Relaxed structures: KGaOSe

In KGaOSe, every K atom was replaced by Rb, Cs or Tl. Each began in the structure of KGaOSe, and the atoms and the lattice relaxed within its symmetry.

RbGaOSe (Pmm2), held on the lattice of KGaOSe, relaxed in PBEsol (Quantum ESPRESSO):
{"group": "Pmm2", "cell": {"a": 3.32, "b": 3.941, "c": 6.726}, "sites": [["Ga", "1a", 0, 0, 0.9678], ["O", "1c", 0.5, 0, 0.8243], ["Rb", "1d", 0.5, 0.5, 0.5695], ["Se", "1b", 0, 0.5, 0.1683]]}
